Relaxed structures: Y2Ru3RhSi4

One point defect at a time was put into Y2Ru3RhSi4: Rh-on-Ru antisite (site 3 of 3); Si interstitial. The perfect cell has 30 atoms. Its lattice was held, and the atoms relaxed.

Y2Ru3RhSi4 (P-4m2), relaxed in r2SCAN:
{"group": "P-4m2", "cell": {"a": 4.132, "c": 9.651}, "sites": [["Rh", "1d", 0, 0, 0.5], ["Ru", "1a", 0, 0, 0], ["Ru", "1b", 0.5, 0.5, 0], ["Ru", "1c", 0.5, 0.5, 0.5], ["Si", "2g", 0, 0.5, 0.1179], ["Si", "2g", 0, 0.5, 0.3784], ["Y", "2g", 0, 0.5, 0.7534]]}

Y2Ru3RhSi4 (P-4m2), relaxed in PBEsol:
{"group": "P-4m2", "cell": {"a": 4.102, "c": 9.62}, "sites": [["Rh", "1d", 0, 0, 0.5], ["Ru", "1a", 0, 0, 0], ["Ru", "1b", 0.5, 0.5, 0], ["Ru", "1c", 0.5, 0.5, 0.5], ["Si", "2g", 0, 0.5, 0.1198], ["Si", "2g", 0, 0.5, 0.3773], ["Y", "2g", 0, 0.5, 0.7529]]}

A neutral Rh-on-Ru antisite (site 3 of 3) in Y2Ru3RhSi4 (P-4m2), 30-atom cell, relaxed in r2SCAN:
{"group": "C222", "cell": {"a": 5.843, "b": 17.529, "c": 9.651}, "sites": [["Rh", "2c", 0, 0.5, 0.5], ["Rh", "2d", 0, 0, 0.5], ["Rh", "4h", 0, 0.3342, 0.5], ["Ru", "2a", 0, 0, 0], ["Ru", "2b", 0, 0.5, 0], ["Ru", "4g", 0, 0.1666, 0], ["Ru", "4g", 0, 0.3334, 0], ["Ru", "4h", 0, 0.167, 0.5], ["Si", "4k", 0.25, 0.25, 0.1176], ["Si", "4k", 0.25, 0.25, 0.3775], ["Si", "8l", 0.2469, 0.0844, 0.6237], ["Si", "8l", 0.2499, 0.4167, 0.8822], ["Y", "4k", 0.25, 0.25, 0.7547], ["Y", "8l", 0.2496, 0.4165, 0.2454]]}

A neutral Rh-on-Ru antisite (site 3 of 3) in Y2Ru3RhSi4 (P-4m2), 30-atom cell, relaxed in PBEsol:
{"group": "C222", "cell": {"a": 5.801, "b": 17.402, "c": 9.62}, "sites": [["Rh", "2c", 0, 0.5, 0.5], ["Rh", "2d", 0, 0, 0.5], ["Rh", "4h", 0, 0.3342, 0.5], ["Ru", "2a", 0, 0, 0], ["Ru", "2b", 0, 0.5, 0], ["Ru", "4g", 0, 0.1666, 0], ["Ru", "4g", 0, 0.3334, 0], ["Ru", "4h", 0, 0.167, 0.5], ["Si", "4k", 0.25, 0.25, 0.1195], ["Si", "4k", 0.25, 0.25, 0.3765], ["Si", "8l", 0.2473, 0.0843, 0.6246], ["Si", "8l", 0.2499, 0.4167, 0.8805], ["Y", "4k", 0.25, 0.25, 0.7541], ["Y", "8l", 0.2496, 0.4165, 0.2459]]}

A neutral Si interstitial in Y2Ru3RhSi4 (P-4m2), 30-atom cell, relaxed in r2SCAN:
31
Lattice="4.1316 4.1316 0 -4.1316 8.2632 0 0 0 9.651" pbc="T T T"
Ru 2.066 2.07 0.139
Si -2.066 4.136 1.065
Si 2.031 4.209 1.124
Si -2.031 8.193 1.124
Y -0.505 2.115 2.386
Si 2.066 2.07 2.425
Y 0 6.201 2.375
Y 0.505 10.288 2.386
Si -2.066 4.136 3.719
Si 2.03 4.217 3.681
Si -2.03 8.186 3.681
Ru 2.066 2.07 4.73
Rh 0 0.004 4.842
Rh 0 4.139 4.878
Ru -2.048 6.185 4.9
Ru 2.048 6.218 4.9
Rh 0 8.263 4.878
Si 0.007 2.059 6.022
Si -0.007 10.344 6.022
Si 0 6.201 6.058
Y -2.066 4.136 7.275
Y 2.077 4.096 7.282
Y -2.077 8.306 7.282
Si 0.02 2.055 8.505
Si 0 6.201 8.474
Si -0.02 10.348 8.505
Ru 0 0.004 9.65
Ru 0.002 4.141 9.603
Ru -2.055 6.19 9.589
Ru 2.055 6.213 9.589
Ru -0.002 8.262 9.603

A neutral Si interstitial in Y2Ru3RhSi4 (P-4m2), 30-atom cell, relaxed in PBEsol:
31
Lattice="4.1018 4.1018 0 -4.1018 8.2036 0 0 0 9.6199" pbc="T T T"
Ru 0 0.004 0.006
Ru 2.051 2.055 0.135
Si -2.051 4.106 1.088
Si 2.013 4.187 1.13
Si -2.013 8.127 1.13
Y -0.502 2.092 2.38
Si 2.051 2.055 2.416
Y 0 6.157 2.373
Y 0.502 10.221 2.38
Si -2.051 4.106 3.685
Si 2.012 4.195 3.664
Si -2.012 8.119 3.664
Ru 2.051 2.055 4.715
Rh 0 0.004 4.821
Rh -0.003 4.109 4.861
Ru -2.034 6.135 4.889
Ru 2.034 6.178 4.889
Rh 0.003 8.204 4.861
Si 0.011 2.043 6.011
Si 0 6.157 6.044
Si -0.011 10.27 6.011
Y -2.051 4.106 7.249
Y 2.062 4.069 7.256
Y -2.062 8.245 7.256
Si 0 6.157 8.435
Si 0.024 2.038 8.466
Si -0.024 10.275 8.466
Ru -0.001 4.11 9.573
Ru -2.04 6.14 9.554
Ru 2.04 6.173 9.554
Ru 0.001 8.203 9.573
